Relaxed structures: Fm-3m Al(111) on I4/mmm CaO2(001)

5 cells of Al(111) on 3 of CaO2(001), with [1-21] along [110]; the film is strained by −1.3% and −5.0% in the plane and +2.6% along its normal. The learned potential PET-MAD placed the film on the substrate, for up to three pairs of terminations. DFT then relaxed up to 6 Å on each side of the interface, with the rest of the substrate held and the rest of the film rigid, and the same atoms of each slab alone.

The interface (Al30Ca18O36), relaxed in r2SCAN+rVV10:
84
Lattice="3.2731 3.2731 0 -6.5462 3.2731 0 0 0 46.08" pbc="T T F"
O -3.276 3.264 6.882
O -0.003 3.264 6.882
O -3.276 6.537 6.882
Ca -1.639 1.629 7.704
Ca -4.912 4.902 7.704
Ca -1.639 4.902 7.704
O -3.273 3.267 8.391
O 0 3.267 8.391
O -3.273 6.54 8.391
O -1.651 1.641 10.244
O 1.622 1.641 10.244
O -1.651 4.914 10.244
Ca -3.283 3.274 11.005
Ca -0.01 3.274 11.005
Ca 3.264 3.274 11.005
O -1.637 1.637 11.741
O 1.637 1.637 11.741
O -1.637 4.91 11.741
O 0 0 13.555
O -3.273 3.273 13.555
O 0 3.273 13.555
Ca -1.637 1.637 14.306
Ca 1.637 1.637 14.306
Ca -1.637 4.91 14.306
O 0 0 15.058
O -3.273 3.273 15.058
O 0 3.273 15.058
O -1.637 1.637 16.872
O 1.637 1.637 16.872
O -1.637 4.91 16.872
Ca 0 0 17.623
Ca -3.273 3.273 17.623
Ca 0 3.273 17.623
O -1.637 1.637 18.375
O 1.637 1.637 18.375
O -1.637 4.91 18.375
O 0 0 20.188
O -3.273 3.273 20.188
O 0 3.273 20.188
Ca -1.643 1.639 20.636
Ca -4.908 4.9 21.17
Ca -1.645 4.915 21.165
O -0.105 0.094 21.662
O -3.181 3.174 21.68
O -0.018 3.276 21.664
O 1.611 1.647 23.544
O -1.627 4.897 23.663
Ca -0.021 3.244 23.93
Ca -3.224 6.489 23.931
Ca -3.348 3.354 24.073
O -1.657 1.622 24.466
Al -1.604 1.262 26.198
O 0.606 3.072 26.332
O 0.028 0.422 26.358
O -3.821 4.337 26.434
Al 1.14 1.571 27.225
Al -2.739 5.488 27.378
Al -3.341 2.864 27.496
Al -0.762 3.608 27.503
Al -0.372 1.98 29.624
Al 2.234 2.664 29.643
Al -4.98 3.341 29.662
Al -2.348 3.969 29.745
Al 0.302 4.609 29.759
Al 0.069 0.498 32.033
Al -1.895 2.462 32.033
Al 0.724 3.116 32.033
Al -3.858 4.426 32.033
Al -1.24 5.08 32.033
Al -1.458 0.934 34.39
Al 1.16 1.589 34.39
Al -3.422 2.898 34.39
Al -0.804 3.553 34.39
Al -2.767 5.517 34.39
Al -0.352 2.036 36.749
Al 2.266 2.69 36.749
Al -4.935 3.345 36.749
Al -2.316 3.999 36.749
Al 0.302 4.654 36.749
Al 0.086 0.52 39.124
Al -1.877 2.484 39.124
Al 0.741 3.138 39.124
Al -3.841 4.447 39.124
Al -1.223 5.102 39.124

The strained slab of Fm-3m Al(111) alone (Al30), relaxed in r2SCAN+rVV10:
30
Lattice="3.2731 3.2731 0 -6.5462 3.2731 0 0 0 25.6" pbc="T T F"
Al -1.466 0.808 6.921
Al 1.153 1.463 6.921
Al -3.43 2.772 6.921
Al -0.811 3.427 6.921
Al -2.775 5.39 6.921
Al -0.391 1.942 9.246
Al 2.228 2.596 9.246
Al -4.973 3.251 9.246
Al -2.355 3.906 9.246
Al 0.264 4.56 9.246
Al 0.037 0.437 11.617
Al -1.926 2.401 11.617
Al 0.692 3.055 11.617
Al -3.89 4.364 11.617
Al -1.272 5.019 11.617
Al -1.49 0.873 13.973
Al 1.128 1.528 13.973
Al -3.454 2.837 13.973
Al -0.835 3.492 13.973
Al -2.799 5.455 13.973
Al -0.384 1.974 16.332
Al 2.234 2.629 16.332
Al -4.967 3.283 16.332
Al -2.348 3.938 16.332
Al 0.27 4.593 16.332
Al 0.055 0.458 18.708
Al -1.909 2.422 18.708
Al 0.709 3.077 18.708
Al -3.873 4.386 18.708
Al -1.255 5.041 18.708
